Relaxed surfaces of UReB4 (P-6)

Miller indices refer to the conventional cell with roughly a = 8.8 Å, c = 3.6 Å. A slab's termination, or an adsorbate's site, needn't be the most stable one. Unless it was free, the lattice is the bulk crystal's, which may come from another functional.

A (21-31) slab (96 B, 24 Re and 24 U atoms, net moment 2 μB), relaxed in r2SCAN with the first 48 atoms held:
144
Lattice="9.6045 0 0 -1.3573 11.4047 0 0 0 28.2262" pbc="T T F"
B 8.819 2.085 12.253
B 3.934 10.059 12.319
B 2.595 5.37 12.435
B 0.596 1.089 12.506
Re 1.19 3.442 12.483
B 2.272 10.775 12.545
B 6.006 3.312 12.618
B -0.362 6.821 12.642
Re 5.268 1.013 12.667
U 2.123 8.078 12.673
U 6.527 10.913 12.726
B 6.569 8.195 12.761
U 8.252 4.484 12.887
B 0.938 5.685 13.097
B 7.281 2.097 13.174
U 5.142 5.889 13.237
B 4.823 8.705 13.262
B 3.179 4.041 13.536
B 7.62 6.92 13.519
Re -0.917 8.993 13.516
B 4.628 3.146 13.636
B 1.007 10.471 13.646
Re 2.752 1.51 13.651
B -0.575 11.297 13.702
B 0.594 4.572 14.524
B 6.671 1.141 14.591
B 3.974 7.857 14.707
B 5.008 1.857 14.816
B 1.975 3.575 14.777
Re 2.569 5.929 14.755
Re 6.647 3.5 14.938
B 7.385 5.798 14.89
B 1.017 9.308 14.913
U 3.502 10.565 14.944
U 9.263 1.995 14.997
B 7.948 10.682 15.032
U 0.026 6.97 15.159
B 8.66 4.584 15.445
B 2.317 8.171 15.368
U 6.521 8.376 15.508
B 6.202 11.192 15.534
Re 1.82 0.075 15.787
B 4.558 6.528 15.807
B -0.606 9.407 15.79
B 3.743 1.553 15.917
Re 4.131 3.997 15.922
B 6.007 5.633 15.908
B 2.161 2.379 15.973
B 4.8 8.599 7.891
B 1.179 5.19 7.971
B -0.396 5.865 8.049
U 4.024 11.024 7.957
B 9.379 0.305 8.061
B 6.491 1.959 8.149
U 8.974 3.103 8.13
B 6.143 7.645 8.086
B 1.901 9.649 8.095
U 3.728 5.915 8.197
Re 6.636 9.733 8.242
Re 1.121 7.402 8.288
B 7.75 0.701 8.533
B 3.798 3.296 8.466
B 3.193 8.571 8.534
U 2.366 0.778 8.723
B 2.094 3.772 8.776
B 4.852 1.976 8.867
Re 5.928 4.012 8.931
B 7.815 5.42 8.935
Re 8.186 7.691 8.966
B 0.509 9.52 9.032
B -0.954 10.394 9.001
B 6.296 6.284 9.085
B 2.623 7.609 10.021
B 6.025 11.021 9.957
B 1.221 2.866 10.153
B 4.618 0.808 10.276
Re 9.39 0.929 10.256
B 7.88 4.347 10.338
B 0.92 8.317 10.302
Re 2.541 9.961 10.34
B 7.455 10.063 10.303
U 0.794 5.61 10.471
B 5.21 5.729 10.485
U 5.166 8.456 10.497
U 6.834 2.015 10.587
B 9.163 3.19 10.801
B 4.501 11.026 10.834
U 3.761 3.371 11.02
B 3.488 6.234 10.988
B 1.796 1.537 11.249
B 6.259 4.453 11.212
Re 7.34 6.537 11.214
B 3.255 0.639 11.329
Re 0.012 10.367 11.299
B -0.369 7.983 11.382
B 7.657 8.825 11.468
B 1.975 7.069 16.808
B 8.076 3.619 16.884
B 3.348 6.046 17.029
B 5.306 10.36 16.99
B 6.408 4.324 17.112
Re 3.917 8.428 17.058
U 6.206 1.649 17.2
U 1.068 4.47 17.236
Re 8.034 5.995 17.235
B -0.843 8.283 17.177
B 3.735 0.428 17.275
B 1.084 1.749 17.338
U 1.39 9.484 17.432
B 0.436 7.091 17.712
B 3.639 10.686 17.704
U 7.861 10.867 17.703
B 8.951 2.248 17.778
B 5.894 8.954 18.021
B 2.129 0.498 18.132
Re 3.238 2.536 18.094
Re 5.467 6.379 18.063
B 7.336 8.021 18.115
B 5.149 3.95 18.221
B 3.566 4.83 18.204
B 3.313 9.576 19.127
B -0.11 6.16 19.165
B 8.041 1.378 19.285
Re 5.273 10.951 19.263
Re -0.204 8.54 19.434
B 4.703 8.629 19.392
U 7.65 4.12 19.513
B 7.877 6.846 19.525
U 2.508 7.003 19.517
B 0.467 10.749 19.544
B 5.147 2.83 19.64
B 2.489 4.284 19.613
B 0.827 4.799 19.711
B 6.418 1.668 19.783
B 1.715 9.539 19.88
U 1.014 1.958 20.027
Re 6.884 9.008 20.047
U 4.059 0.533 20.097
Re 4.698 5.045 20.124
B 7.187 11.294 20.207
B 3.54 3.065 20.314
B 6.456 6.376 20.293
B 5.055 7.258 20.282
B -1.025 10.435 20.308

A (12-31) slab (96 B, 24 Re and 24 U atoms, net moment 1.4 μB), relaxed in r2SCAN with the first 48 atoms held:
144
Lattice="9.5986 0 0 1.3464 11.406 0 0 0 28.2847" pbc="T T F"
B 9.754 2.605 12.306
B 6.348 6.09 12.255
B 4.974 5.087 12.517
Re 4.319 7.402 12.502
B 2.93 9.342 12.45
B 1.815 3.292 12.562
B 9.001 7.264 12.582
U 2.018 0.608 12.706
U 7.223 3.46 12.748
Re 9.777 4.964 12.654
B 5.851 10.703 12.737
B 7.171 0.703 12.817
Re 6.825 8.43 12.899
B 4.59 9.633 13.14
B 7.796 6.072 13.153
B 8.909 1.245 13.28
U 9.942 9.834 13.256
B 2.318 8.015 13.53
Re 5.053 1.515 13.558
B 10.382 7.102 13.596
B 7.44 10.837 13.554
B 3.123 2.943 13.738
U 2.725 5.455 13.663
B 4.741 3.823 13.757
B 4.968 8.575 14.527
B 8.374 5.09 14.578
B 0.204 0.421 14.723
B 10.034 5.777 14.835
B 3.595 7.572 14.789
Re 2.94 9.887 14.774
Re 8.397 7.449 14.927
B 7.621 9.749 14.854
B 3.125 1.782 15.009
U 0.638 3.093 14.978
U 5.843 5.945 15.02
B 5.791 3.188 15.09
Re 5.445 10.915 15.171
B 1.864 0.712 15.413
B 6.416 8.557 15.426
U 7.216 0.913 15.529
B 7.529 3.73 15.552
B 4.714 1.917 15.826
Re 3.673 4 15.83
B 10.537 10.5 15.803
U 1.346 7.94 15.935
B 9.002 9.587 15.869
B 1.743 5.428 16.01
B 3.361 6.309 16.03
B 9.04 1.324 7.943
B 5.82 4.331 8.044
B 4.262 8.979 8.011
B 7.775 0.276 8.107
B 5.795 9.606 8.087
B 1.993 2.445 8.217
Re 7.235 2.427 8.199
U 6.194 6.977 8.184
Re 4.198 11.151 8.233
U 1.756 9.817 8.26
B 8.593 5.867 8.382
B 7.455 4.666 8.504
B 1.682 7.176 8.465
B 0.957 1.152 8.649
Re 9.604 3.492 8.602
U 3.087 4.836 8.678
B 10.249 5.85 8.846
B 3.385 7.663 8.796
U 5.405 0.432 8.868
B 3.486 2.179 8.979
B 5.105 3.052 8.97
Re 9.222 7.897 8.993
B 7.281 9.326 8.997
B 8.817 10.257 9.076
B 1.509 0.142 10.082
B 7.691 3.658 10.065
B 6.347 2.574 10.236
B 4.314 6.822 10.153
B 3.194 0.82 10.252
B 0.771 4.852 10.332
Re 5.749 4.913 10.275
B 7.232 8.242 10.392
U 8.593 0.97 10.531
Re 1.59 2.46 10.457
U 4.766 9.536 10.503
B 9.87 9.66 10.5
Re 8.182 6.076 10.699
B 5.977 7.165 10.842
B 9.195 3.608 10.867
U 1.702 7.35 11.008
B 2.021 10.167 11.024
B 3.706 5.521 11.245
B 8.814 8.35 11.236
Re 7.75 10.424 11.213
B 2.173 4.629 11.297
B 4.519 0.435 11.414
B 6.11 1.295 11.442
U 4.122 2.959 11.377
B 3.594 11.06 16.808
B 6.98 7.585 16.864
B 8.412 2.87 17.029
Re 0.197 0.959 17.088
B 8.634 8.262 17.125
B 2.204 10.065 17.081
B 4.917 0.848 17.176
U 8.824 5.547 17.213
U 4.461 8.466 17.248
Re 7.012 9.974 17.241
Re 2.737 1.908 17.333
B 1.779 4.245 17.28
B 4.436 5.678 17.374
B 0.51 3.152 17.656
B 5.035 11.092 17.731
U 5.848 3.386 17.771
B 6.17 6.194 17.795
B 3.378 4.425 18.131
Re 2.315 6.494 18.052
B 7.802 1.552 18.173
U 9.556 10.404 18.221
B 6.292 0.678 18.253
B 9.937 7.859 18.308
B 1.95 8.762 18.319
B 0.823 2.177 19.159
B 5.591 10.133 19.163
Re 8.458 3.456 19.299
B 7.091 5.343 19.294
B 9.068 1.143 19.44
Re 4.347 1.27 19.394
Re 1.382 4.521 19.507
B 7.244 10.785 19.497
B 3.557 3.403 19.593
U 7.428 8.044 19.57
B 3.029 8.141 19.638
U 3.031 10.987 19.552
B 2.378 2.176 19.705
B 9.992 6.688 19.658
B 4.691 8.717 19.737
B 8.83 5.479 19.825
U 4.472 5.863 20.069
B 6.5 4.006 20.196
B 5.068 3.193 20.305
B 1.994 6.778 20.275
Re 10.381 8.902 20.271
B 10.117 11.126 20.548
B 8.663 10.259 20.557
U 6.884 1.433 20.818

A (30-31) slab (96 B, 24 Re and 24 U atoms, net moment 0.5 μB), relaxed in r2SCAN with the first 52 atoms held:
144
Lattice="8.8845 0 0 4.4486 13.3569 0 0 0 27.5702" pbc="T T F"
U 3.347 3.352 11.44
B 1.595 1.15 11.474
B 2.571 5.904 11.903
B 4.446 5.919 11.924
B 7.2 1.837 12.449
U 3.362 8.497 12.423
B 10.572 10.718 12.416
B 8.568 6.388 12.589
B 4.742 10.828 12.572
B 5.405 2.014 12.701
Re 10.623 13.113 12.656
B 1.399 2.125 12.858
B 7.539 11.041 12.874
U 6.619 4.433 12.974
Re 9.915 4.418 12.952
U 8.898 8.885 12.973
Re 4.457 13.331 12.964
B 10.322 6.721 13.061
B 12.063 11.215 13.121
B 8.571 2.422 13.279
B 5.367 6.868 13.27
Re 6.157 9.12 13.307
B 9.197 11.424 13.417
U 3.347 0.377 13.537
B 7.164 7.025 13.492
B 6.044 11.532 13.571
B 2.571 2.93 14
B 4.446 2.945 14.021
U 3.362 5.522 14.519
B 10.572 7.744 14.513
B 11.649 12.219 14.545
B 8.568 3.413 14.686
B 4.742 7.853 14.668
Re 10.623 10.139 14.752
B 9.853 12.397 14.797
Re 1.031 1.443 15.049
B 7.539 8.067 14.971
B 5.847 12.507 14.954
U 6.619 1.458 15.071
U 8.898 5.91 15.07
Re 4.457 10.356 15.061
B 1.438 3.746 15.158
B 3.178 8.24 15.217
B 5.367 3.893 15.367
Re 6.157 6.145 15.403
B 13.019 12.804 15.375
B 9.197 8.449 15.514
B 7.164 4.05 15.589
U 7.796 10.76 15.633
B 6.044 8.557 15.667
B 7.02 13.312 16.096
B 8.894 13.327 16.117
B 11.58 11.976 7.985
B 4.229 12.254 8.116
B 6.104 3.38 8.249
U 7.753 1.267 8.329
U 4.439 1.457 8.388
B 7.183 7.609 8.385
B 8.557 12.158 8.419
Re 6.23 5.725 8.639
B 9.169 3.47 8.704
B 5.509 7.826 8.72
B 10.271 7.976 8.745
U 6.599 10.337 8.715
B 10.224 12.64 8.709
B 3.132 3.588 8.803
B 7.593 3.904 8.832
Re 9.844 10.351 8.772
Re 8.871 5.938 9.014
B 8.614 8.344 8.962
B 4.741 3.991 9.118
B 5.407 12.969 9.052
B 1.684 4.281 9.223
B 7.179 12.994 9.249
Re 1.756 1.961 9.257
U 3.388 6.363 9.299
B 11.459 8.834 9.774
B 4.483 8.793 9.908
B 6.083 0.362 10.23
B 7.175 4.755 10.429
B 8.561 9.338 10.442
U 12.238 11.486 10.39
B 0.285 0.486 10.483
Re 6.146 2.699 10.487
B 5.364 4.954 10.611
B 3.11 0.678 10.691
B 10.326 5.148 10.746
U 8.927 11.86 10.837
Re 9.919 7.409 10.908
B 10.314 9.675 10.931
B 7.579 0.809 11.013
Re 8.814 2.805 11.014
U 6.629 7.356 10.952
B 4.744 1.06 11.22
B 8.593 5.355 11.2
B 5.378 9.84 11.152
Re 6.168 12.128 11.177
B 7.165 10.013 11.361
U 3.358 2.548 16.571
B 1.692 4.766 16.623
B 11.637 9.269 16.659
B 4.734 4.894 16.774
Re 10.659 7.159 16.846
B 8.595 0.408 16.859
B 9.835 9.412 16.906
B 5.827 9.557 17.049
B 7.538 5.1 17.072
U 11.098 11.875 17.116
U 8.908 2.914 17.16
Re 4.452 7.413 17.15
Re 5.42 11.848 17.203
B 1.438 0.754 17.321
B 3.167 5.335 17.283
B 5.365 0.95 17.426
Re 6.173 3.13 17.433
B 4.108 9.902 17.52
B 9.193 5.466 17.607
B 6.048 5.635 17.736
B 7.197 1.087 17.751
U 7.765 7.777 17.754
B 7.003 10.327 18.241
B 8.903 10.39 18.152
U 7.819 12.87 18.688
B 1.699 1.835 18.812
B 4.737 1.958 18.839
Re 1.749 4.161 18.894
B 2.752 6.201 18.91
B 9.885 6.398 18.923
Re 4.476 4.419 19.019
B 5.712 6.634 19.068
Re 5.311 8.862 19.104
B 4.136 10.85 19.064
B 3.193 2.541 19.191
B 7.499 2.168 19.268
U 11.128 8.851 19.251
B 5.859 11.087 19.328
B 9.9 11.335 19.309
Re 6.142 0.09 19.439
B 4.123 6.995 19.467
B 9.188 2.615 19.599
U 4.538 13.335 19.649
B 5.957 2.79 19.704
B 11.522 11.514 19.682
U 7.672 4.793 19.777

A (10-10) slab (64 B, 16 Re and 16 U atoms), relaxed in r2SCAN with the first 44 atoms held:
96
Lattice="7.2784 0 0 3.6392 8.882 0 0 0 30.5654" pbc="T T F"
Re 3.639 7.16 12.065
Re 7.278 7.16 12.065
B 1.82 2.847 12.218
B 5.459 2.847 12.218
B 5.459 8.578 12.411
B 9.098 8.578 12.411
B 5.459 5.713 12.769
B 9.098 5.713 12.769
B 1.82 1.355 13.076
B 5.459 1.355 13.076
B 1.82 4.149 13.444
B 5.459 4.149 13.444
B 5.459 7.198 13.639
B 9.098 7.198 13.639
Re 3.639 2.753 13.824
Re 7.278 2.753 13.824
U 0 0.001 14.236
U 3.639 0.001 14.236
B 1.82 1.73 14.884
B 5.459 1.73 14.884
U 3.639 5.513 14.907
U 7.278 5.513 14.907
B 1.82 3.524 15.158
B 5.459 3.524 15.158
B 5.459 7.45 15.407
B 9.098 7.45 15.407
B 1.82 0.317 15.987
B 5.459 0.317 15.987
U 3.639 2.257 16.801
U 7.278 2.257 16.801
B 1.82 4.437 16.795
B 5.459 4.437 16.795
B 5.459 6.315 16.819
B 9.098 6.315 16.819
Re 3.639 7.858 16.818
Re 7.278 7.858 16.818
B 1.82 0.314 17.709
B 5.459 0.314 17.709
B 5.459 7.48 18.221
B 9.098 7.48 18.221
B 1.82 3.471 18.416
B 5.459 3.471 18.416
U 3.639 5.521 18.678
U 7.278 5.521 18.678
B 1.82 3.15 8.024
B 5.459 3.15 8.024
B 5.459 4.821 8.219
B 9.098 4.821 8.219
Re 3.639 3.527 8.991
Re 7.278 3.527 8.991
U 3.639 6.633 9.056
U 7.278 6.633 9.056
B 1.82 1.872 9.169
B 5.459 1.872 9.169
B 1.82 0.188 9.486
B 5.459 0.188 9.486
B 5.459 4.794 9.973
B 9.098 4.794 9.973
B 1.82 3.098 10.531
B 5.459 3.098 10.531
B 5.459 7.956 10.739
B 9.098 7.956 10.739
U 3.639 1.166 11.015
U 7.278 1.166 11.015
B 5.459 6.157 11.011
B 9.098 6.157 11.011
Re 3.639 4.409 11.555
Re 7.278 4.409 11.555
B 1.82 1.699 18.707
B 5.459 1.699 18.707
Re 3.639 0.02 19.362
Re 7.278 0.02 19.362
Re 3.639 2.741 19.835
Re 7.278 2.741 19.835
B 5.459 7.221 19.877
B 9.098 7.221 19.877
B 1.82 4.129 20.183
B 5.459 4.129 20.183
B 1.82 1.299 20.417
B 5.459 1.299 20.417
B 5.459 5.744 20.789
B 9.098 5.744 20.789
B 5.459 8.586 20.955
B 9.098 8.586 20.955
B 1.82 2.761 21.329
B 5.459 2.761 21.329
Re 3.639 7.141 21.466
Re 7.278 7.141 21.466
U 3.639 4.403 22.278
U 7.278 4.403 22.278
U 3.639 1.009 22.41
U 7.278 1.009 22.41
B 5.459 6.241 22.493
B 9.098 6.241 22.493
B 5.459 8.005 22.594
B 9.098 8.005 22.594

A (30-31) slab (96 B, 24 Re and 24 U atoms, net moment 2 μB), relaxed in r2SCAN with the first 53 atoms held:
144
Lattice="8.8845 0 0 4.4486 13.3569 0 0 0 27.5076" pbc="T T F"
B 7.007 1.471 11.39
B 8.882 1.486 11.411
U 7.798 4.064 11.91
B 6.124 6.285 11.903
B 7.2 10.76 11.936
B 4.12 1.955 12.076
B 9.178 6.395 12.059
Re 6.174 8.68 12.143
B 5.405 10.938 12.188
B 10.283 11.049 12.345
B 3.09 6.608 12.361
Re 9.915 13.341 12.439
U 2.17 0 12.461
B 5.874 2.288 12.548
U 4.449 4.452 12.46
Re 8.893 8.898 12.451
B 7.614 6.782 12.608
B 0.919 2.435 12.757
Re 1.708 4.687 12.794
B 8.571 11.346 12.766
B 4.748 6.991 12.904
B 2.716 2.591 12.979
U 3.347 9.301 13.024
B 10.48 7.099 13.058
B 4.446 11.868 13.508
B 11.456 11.854 13.487
U 7.798 1.089 14.006
B 6.124 3.311 14
B 7.2 7.786 14.032
B 9.178 3.42 14.155
Re 6.174 5.706 14.239
B 8.568 12.337 14.173
B 5.405 7.964 14.284
B 10.283 8.074 14.441
B 3.09 3.634 14.458
Re 8.893 5.923 14.548
Re 9.915 10.367 14.536
U 4.449 1.477 14.557
U 6.619 10.382 14.558
B 10.322 12.67 14.645
B 7.614 3.807 14.704
Re 1.708 1.712 14.89
B 8.571 8.371 14.862
B 5.367 12.817 14.854
B 4.748 4.016 15.001
U 3.347 6.327 15.12
B 7.164 12.974 15.076
B 1.595 4.124 15.154
B 4.446 8.894 15.604
B 11.456 8.879 15.583
B 6.124 0.336 16.096
B 7.2 4.811 16.129
U 12.246 11.471 16.103
B 6.12 12.293 7.73
U 7.793 10.185 7.831
B 2.723 3.143 7.873
B 4.149 7.756 7.891
U 4.481 10.356 7.906
Re 1.773 1.268 8.119
B 9.931 3.376 8.207
B 5.797 3.532 8.227
U 2.19 5.907 8.234
B 9.18 12.373 8.194
Re 5.286 5.896 8.3
B 5.782 8.167 8.285
B 12.021 12.497 8.279
B 7.604 12.81 8.324
Re 4.406 1.495 8.504
B 4.144 3.862 8.47
B 9.83 8.542 8.631
B 4.746 12.902 8.602
B 11.596 8.584 8.733
Re 10.641 10.853 8.743
B 10.579 13.191 8.708
U 7.809 1.916 8.805
B 6.996 4.4 9.237
B 8.908 4.38 9.364
B 6.096 9.266 9.72
U 7.791 7.072 9.753
B 2.731 0.315 9.916
B 4.104 4.894 9.941
B 9.176 9.409 10.006
Re 6.142 11.622 9.98
B 0.921 0.509 10.106
B 5.873 0.692 10.236
B 12.012 9.598 10.193
U 4.464 7.423 10.344
U 2.168 2.922 10.439
Re 5.473 2.967 10.4
B 5.865 5.235 10.418
B 7.585 9.728 10.519
Re 8.819 11.728 10.497
B 9.806 5.417 10.633
B 4.145 0.929 10.684
Re 10.617 7.695 10.674
B 4.756 9.976 10.719
B 2.709 5.571 10.862
U 12.226 12.259 10.926
B 10.516 10.079 10.96
B 0.294 0.467 16.28
Re 6.188 2.715 16.35
B 5.4 4.974 16.392
B 8.599 9.317 16.35
B 10.255 5.105 16.55
B 3.08 0.669 16.581
Re 8.895 3.08 16.581
U 6.67 7.435 16.595
Re 9.863 7.39 16.691
U 8.911 11.826 16.658
B 7.597 0.907 16.767
B 10.327 9.666 16.81
B 5.374 9.858 16.917
Re 6.18 12.056 16.932
B 8.551 5.433 17.024
B 4.747 1.013 17.084
U 3.313 3.365 17.152
B 7.203 9.995 17.238
B 1.593 1.211 17.255
B 4.471 5.954 17.625
B 2.565 5.885 17.713
U 3.379 8.425 18.18
B 10.594 10.731 18.308
B 4.753 10.855 18.323
B 7.178 1.761 18.363
Re 10.66 13.047 18.379
Re 0.035 0.012 18.527
B 5.392 1.928 18.49
B 8.609 6.336 18.568
Re 9.878 4.317 18.666
U 6.63 4.412 18.743
B 12.097 11.438 18.695
B 10.326 6.639 18.819
B 5.468 6.885 18.791
B 7.505 11.061 18.752
B 1.297 2.052 18.852
B 8.553 2.548 18.878
Re 6.16 8.98 18.924
U 8.991 8.855 19.137
B 9.204 11.506 19.087
B 7.094 7.036 19.171
B 5.964 11.699 19.182
U 3.231 0.336 19.299
B 4.183 2.679 19.377
B 2.599 2.933 19.52

A (11-20) slab (96 B, 24 Re and 24 U atoms, net moment 1.3 μB), relaxed in r2SCAN with the first 48 atoms held:
144
Lattice="7.2784 0 0 0 15.3899 0 0 0 27.9816" pbc="T T F"
B 1.82 0.906 12.156
B 5.459 0.906 12.156
B 1.82 14.575 12.152
B 5.459 14.575 12.152
Re 0 2.573 12.48
Re 3.639 2.573 12.48
B 1.82 7.693 12.472
B 5.459 7.693 12.472
U 0 12.822 12.48
U 3.639 12.822 12.48
B 1.82 4.336 12.766
B 5.459 4.336 12.766
B 1.82 10.996 12.778
B 5.459 10.996 12.778
B 1.82 6.046 13.393
B 5.459 6.046 13.393
B 1.82 9.307 13.433
B 5.459 9.307 13.433
Re 0 0.022 13.5
Re 3.639 0.022 13.5
B 1.82 1.42 13.869
B 5.459 1.42 13.869
B 1.82 13.996 13.906
B 5.459 13.996 13.906
B 1.82 3.113 14.067
B 5.459 3.113 14.067
Re 0 4.718 14.181
Re 3.639 4.718 14.181
Re 0 10.644 14.203
Re 3.639 10.644 14.203
B 1.82 12.22 14.154
B 5.459 12.22 14.154
U 0 7.69 14.645
U 3.639 7.69 14.645
B 1.82 0.022 15.041
B 5.459 0.022 15.041
B 1.82 5.772 15.189
B 5.459 5.772 15.189
B 1.82 9.615 15.229
B 5.459 9.615 15.229
B 1.82 3.963 15.563
B 5.459 3.963 15.563
B 1.82 11.357 15.644
B 5.459 11.357 15.644
U 0 1.87 15.818
U 3.639 1.87 15.818
U 0 13.493 15.829
U 3.639 13.493 15.829
U 0 5.024 7.621
U 3.639 5.024 7.621
B 1.82 6.928 7.76
B 5.459 6.928 7.76
B 1.823 8.659 7.811
B 5.455 8.659 7.811
B 1.819 3.298 8.402
B 5.459 3.298 8.402
Re 0 10.196 8.381
Re 3.639 10.193 8.373
B 1.822 11.965 8.402
B 5.456 11.965 8.402
B 1.814 0.007 8.663
B 5.464 0.007 8.663
Re 0 7.679 8.906
Re 3.639 7.677 8.908
B 1.816 13.745 8.991
B 5.462 13.745 8.991
B 1.816 1.637 9.085
B 5.462 1.637 9.085
B 1.819 6.259 9.379
B 5.46 6.259 9.379
B 1.82 9.096 9.498
B 5.458 9.096 9.498
B 1.819 4.555 9.633
B 5.459 4.555 9.633
Re 3.639 3.027 9.749
B 1.82 10.793 9.696
B 5.459 10.793 9.696
Re 0 12.427 9.657
Re 3.639 12.421 9.656
Re 0 3.026 9.754
U 0 0.045 10.305
U 3.639 0.035 10.283
B 1.82 7.656 10.592
B 5.459 7.656 10.592
B 1.822 1.973 10.836
B 5.457 1.973 10.836
B 1.816 13.451 10.77
B 5.462 13.451 10.77
B 1.821 11.674 11.146
B 5.458 11.674 11.146
B 1.821 3.706 11.168
B 5.457 3.706 11.168
U 0 5.747 11.328
U 3.639 5.747 11.328
U 0 9.601 11.371
U 3.639 9.597 11.372
B 1.818 6.869 16.599
B 5.461 6.869 16.599
B 1.823 8.595 16.591
B 5.456 8.595 16.591
U 0 5.098 16.932
U 3.639 5.099 16.933
B 1.818 15.368 16.902
B 5.461 15.368 16.902
Re 0 10.317 16.975
Re 3.639 10.312 16.966
B 1.82 3.284 17.209
B 5.458 3.284 17.209
B 1.823 12.03 17.199
B 5.455 12.03 17.199
B 1.82 1.587 17.82
B 5.458 1.587 17.82
B 1.821 13.751 17.803
B 5.458 13.751 17.803
Re 0 7.713 17.932
Re 3.639 7.713 17.934
B 1.821 9.13 18.292
B 5.457 9.13 18.292
B 1.819 6.298 18.35
B 5.46 6.298 18.35
B 1.828 10.834 18.498
B 5.451 10.834 18.498
B 1.818 4.5 18.596
B 5.46 4.5 18.596
Re 0 2.938 18.769
Re 3.639 2.941 18.771
Re 0 12.412 18.767
Re 3.639 12.406 18.765
U 0 15.346 19.101
U 3.639 15.35 19.119
B 1.82 7.736 19.423
B 5.459 7.736 19.423
B 1.818 1.891 19.549
B 5.46 1.891 19.549
B 1.82 13.47 19.556
B 5.458 13.47 19.556
B 1.819 3.567 20.049
B 5.46 3.567 20.049
B 1.816 11.742 19.98
B 5.462 11.742 19.98
U 0 9.795 20.148
U 0 5.634 20.238
U 3.639 5.63 20.236
U 3.639 9.764 20.168

A (11-21) slab (64 B, 16 Re and 16 U atoms, net moment 0.8 μB), relaxed in r2SCAN with the first 36 atoms held:
96
Lattice="9.6045 0 0 2.7315 9.2018 0 0 0 26.5155" pbc="T T F"
B 6.644 3.919 11.268
B 2.104 0.389 11.362
B 11.378 7.269 11.387
B 3.727 1.239 11.599
Re 5.242 5.799 11.699
B 10.174 5.97 11.65
Re 1.793 2.569 12.131
Re 9.389 8.213 12.145
B 3.222 7.028 12.255
B 4.6 8.059 12.253
U 9.231 0.504 12.425
B 7.533 2.774 12.455
B 5.027 0.609 12.649
B 10.36 4.599 12.642
B 9.279 3.188 13.039
B 6.684 1.213 13.064
U 4.833 3.256 13.168
U 7.858 5.502 13.175
B 3.603 5.658 13.34
B 5.876 7.318 13.364
B 2.338 4.523 13.466
B 7.414 8.226 13.521
U 2.736 0.626 13.868
Re 10.951 6.755 13.868
B 5.265 5.768 14.083
B 0.725 2.237 14.177
B 10 9.117 14.202
B 2.348 3.088 14.414
Re 3.863 7.647 14.514
B 8.795 7.818 14.465
Re 10.019 4.417 14.946
Re 5.279 0.86 14.96
B 0.49 0.706 15.068
B 11.448 8.877 15.07
U 7.852 2.353 15.24
B 6.154 4.622 15.271
U 8.139 6.308 7.889
B 6.107 2.242 7.982
B 8.527 3.778 7.983
B 4.934 1.109 8.101
B 9.942 4.633 8.106
B 7.89 2.275 8.615
Re 4.15 3.118 8.623
B 6.238 7.855 8.67
B 3.08 5.312 8.785
B 7.752 8.718 8.76
Re 6.589 4.05 8.926
B 1.861 4.137 8.862
Re 3.203 0.728 9.365
B 4.621 5.227 9.404
Re 10.728 6.197 9.38
B 5.989 6.257 9.38
U 3.751 7.769 9.605
B 2.082 2.693 9.744
B 8.831 1.005 9.794
B 9.147 7.944 9.757
B 1.043 1.313 10.186
B 10.789 8.523 10.205
U 6.276 1.355 10.402
U 9.279 3.623 10.389
B 7.271 5.515 10.509
B 4.95 3.845 10.614
B 8.782 6.388 10.64
B 3.66 2.725 10.746
Re 2.705 4.922 11.098
U 6.866 7.988 11.06
B 8.994 6.42 15.444
B 3.65 2.436 15.486
B 5.326 3.042 15.854
B 7.911 4.975 15.875
U 3.438 5.11 15.91
U 6.457 7.299 15.911
B 11.816 7.489 16.161
B 4.492 9.177 16.204
B 10.543 6.333 16.317
B 3.306 0.853 16.359
U 1.395 2.503 16.826
Re 9.44 8.672 16.775
B 3.868 7.657 16.926
B 5.881 1.754 17.04
B 8.968 4.061 17.115
Re 9.209 0.358 17.216
B 4.695 0.529 17.374
B 10.497 4.937 17.41
Re 8.565 6.347 17.649
B 7.394 1.4 17.715
B 8.669 2.455 17.73
Re 3.932 2.907 17.746
U 6.438 4.3 18.027
B 4.807 6.51 18.018
B 2.377 4.43 18.226
B 7.638 8.228 18.153
B 3.933 5.009 18.444
B 6.56 6.942 18.442
U 11.621 6.945 18.712
U 5.248 9.199 18.725
